Relaxed structures: RbSr2O6At

In RbSr2O6At, every Sr atom was replaced by Ca or Ba. Each began in the structure of RbSr2O6At, and the atoms and the lattice relaxed within its symmetry.

RbSr2O6At (R-3), relaxed in PBEsol (our DFT code):
{"group": "R-3", "cell": {"a": 6.38, "c": 14.923}, "sites": [["At", "3b", 0, 0, 0.5], ["O", "18f", 0.0053, 0.2541, 0.4194], ["Rb", "3a", 0, 0, 0], ["Sr", "6c", 0, 0, 0.2766]]}

RbSr2O6At (R-3), relaxed in LDA (VASP):
{"group": "R-3", "cell": {"a": 6.305, "c": 14.691}, "sites": [["At", "3b", 0, 0, 0.5], ["O", "18f", 0.0004, 0.2526, 0.4189], ["Rb", "3a", 0, 0, 0], ["Sr", "6c", 0, 0, 0.2748]]}

RbSr2O6At (R-3), relaxed in r2SCAN+D3(BJ)-ATM (our DFT code):
{"group": "R-3", "cell": {"a": 6.389, "c": 14.874}, "sites": [["At", "3b", 0, 0, 0.5], ["O", "18f", 0.0024, 0.2518, 0.42], ["Rb", "3a", 0, 0, 0], ["Sr", "6c", 0, 0, 0.2745]]}

RbSr2O6At (R-3), relaxed in HISS+SOC (our DFT code):
{"group": "R-3", "cell": {"a": 6.369, "c": 14.926}, "sites": [["At", "3b", 0, 0, 0.5], ["O", "18f", 0.0073, 0.2511, 0.4213], ["Rb", "3a", 0, 0, 0], ["Sr", "6c", 0, 0, 0.2766]]}

RbSr2O6At (R-3), relaxed in HSE06 (VASP):
{"group": "R-3", "cell": {"a": 6.398, "c": 14.981}, "sites": [["At", "3b", 0, 0, 0.5], ["O", "18f", 0.007, 0.2511, 0.4213], ["Rb", "3a", 0, 0, 0], ["Sr", "6c", 0, 0, 0.2762]]}

RbCa2O6At (R-3), relaxed in PBEsol (our DFT code):
{"group": "R-3", "cell": {"a": 6.187, "c": 15.063}, "sites": [["At", "3b", 0, 0, 0.5], ["Ca", "6c", 0, 0, 0.2896], ["O", "18f", 0.0423, 0.2739, 0.4182], ["Rb", "3a", 0, 0, 0]]}

RbCa2O6At (R-3), relaxed in LDA (VASP):
{"group": "R-3", "cell": {"a": 6.107, "c": 14.885}, "sites": [["At", "3b", 0, 0, 0.5], ["Ca", "6c", 0, 0, 0.289], ["O", "18f", 0.0389, 0.2737, 0.4179], ["Rb", "3a", 0, 0, 0]]}

RbCa2O6At (R-3), relaxed in r2SCAN+D3(BJ)-ATM (our DFT code):
{"group": "R-3", "cell": {"a": 6.185, "c": 15.045}, "sites": [["At", "3b", 0, 0, 0.5], ["Ca", "6c", 0, 0, 0.2887], ["O", "18f", 0.0415, 0.273, 0.4191], ["Rb", "3a", 0, 0, 0]]}

RbCa2O6At (R-3), relaxed in HISS+SOC (our DFT code):
{"group": "R-3", "cell": {"a": 6.172, "c": 15.023}, "sites": [["At", "3b", 0, 0, 0.5], ["Ca", "6c", 0, 0, 0.2888], ["O", "18f", 0.043, 0.2706, 0.4203], ["Rb", "3a", 0, 0, 0]]}

RbCa2O6At (R-3), relaxed in HSE06 (VASP):
{"group": "R-3", "cell": {"a": 6.203, "c": 15.076}, "sites": [["At", "3b", 0, 0, 0.5], ["Ca", "6c", 0, 0, 0.2886], ["O", "18f", 0.0436, 0.2708, 0.4202], ["Rb", "3a", 0, 0, 0]]}

RbBa2O6At (R-3), relaxed in PBEsol (our DFT code):
{"group": "R-3", "cell": {"a": 6.505, "c": 14.87}, "sites": [["At", "3b", 0, 0, 0.5], ["Ba", "6c", 0, 0, 0.2613], ["O", "18f", 0.0312, 0.7671, 0.579], ["Rb", "3a", 0, 0, 0]]}

RbBa2O6At (R-3), relaxed in LDA (VASP):
{"group": "R-3", "cell": {"a": 6.42, "c": 14.6}, "sites": [["At", "3b", 0, 0, 0.5], ["Ba", "6c", 0, 0, 0.2585], ["O", "18f", 0.0359, 0.7684, 0.5794], ["Rb", "3a", 0, 0, 0]]}

RbBa2O6At (R-3), relaxed in r2SCAN+D3(BJ)-ATM (our DFT code):
{"group": "R-3", "cell": {"a": 6.509, "c": 14.877}, "sites": [["At", "3b", 0, 0, 0.5], ["Ba", "6c", 0, 0, 0.2583], ["O", "18f", 0.0366, 0.7712, 0.5781], ["Rb", "3a", 0, 0, 0]]}

RbBa2O6At (R-3), relaxed in HISS+SOC (our DFT code):
{"group": "R-3", "cell": {"a": 6.504, "c": 14.921}, "sites": [["At", "3b", 0, 0, 0.5], ["Ba", "6c", 0, 0, 0.2613], ["O", "18f", 0.0297, 0.7707, 0.5771], ["Rb", "3a", 0, 0, 0]]}

RbBa2O6At (R-3), relaxed in HSE06 (VASP):
{"group": "R-3", "cell": {"a": 6.531, "c": 15.007}, "sites": [["At", "3b", 0, 0, 0.5], ["Ba", "6c", 0, 0, 0.2621], ["O", "18f", 0.0272, 0.7693, 0.5771], ["Rb", "3a", 0, 0, 0]]}

RbCa2O6At (R-3), held on the lattice of RbSr2O6At, relaxed in r2SCAN (our DFT code):
{"group": "R-3", "cell": {"a": 6.41, "c": 14.938}, "sites": [["At", "3b", 0, 0, 0.5], ["Ca", "6c", 0, 0, 0.2884], ["O", "18f", 0.0517, 0.27, 0.4182], ["Rb", "3a", 0, 0, 0]]}

RbCa2O6At (R-3), held on the lattice of RbSr2O6At, relaxed in PBEsol (our DFT code):
{"group": "R-3", "cell": {"a": 6.381, "c": 14.932}, "sites": [["At", "3b", 0, 0, 0.5], ["Ca", "6c", 0, 0, 0.2892], ["O", "18f", 0.0512, 0.2712, 0.4173], ["Rb", "3a", 0, 0, 0]]}

RbCa2O6At (R-3), held on the lattice of RbSr2O6At, relaxed in LDA (VASP):
{"group": "R-3", "cell": {"a": 6.304, "c": 14.678}, "sites": [["At", "3b", 0, 0, 0.5], ["Ca", "6c", 0, 0, 0.2877], ["O", "18f", 0.0462, 0.2706, 0.4167], ["Rb", "3a", 0, 0, 0]]}

RbCa2O6At (R-3), held on the lattice of RbSr2O6At, relaxed in r2SCAN+D3(BJ)-ATM (our DFT code):
{"group": "R-3", "cell": {"a": 6.388, "c": 14.864}, "sites": [["At", "3b", 0, 0, 0.5], ["Ca", "6c", 0, 0, 0.2876], ["O", "18f", 0.0487, 0.2698, 0.4181], ["Rb", "3a", 0, 0, 0]]}

RbCa2O6At (R-3), held on the lattice of RbSr2O6At, relaxed in HISS+SOC (our DFT code):
{"group": "R-3", "cell": {"a": 6.37, "c": 14.934}, "sites": [["At", "3b", 0, 0, 0.5], ["Ca", "6c", 0, 0, 0.2887], ["O", "18f", 0.0516, 0.2678, 0.4196], ["Rb", "3a", 0, 0, 0]]}

RbCa2O6At (R-3), held on the lattice of RbSr2O6At, relaxed in HSE06 (VASP):
{"group": "R-3", "cell": {"a": 6.4, "c": 14.997}, "sites": [["At", "3b", 0, 0, 0.5], ["Ca", "6c", 0, 0, 0.2888], ["O", "18f", 0.0528, 0.2681, 0.4195], ["Rb", "3a", 0, 0, 0]]}
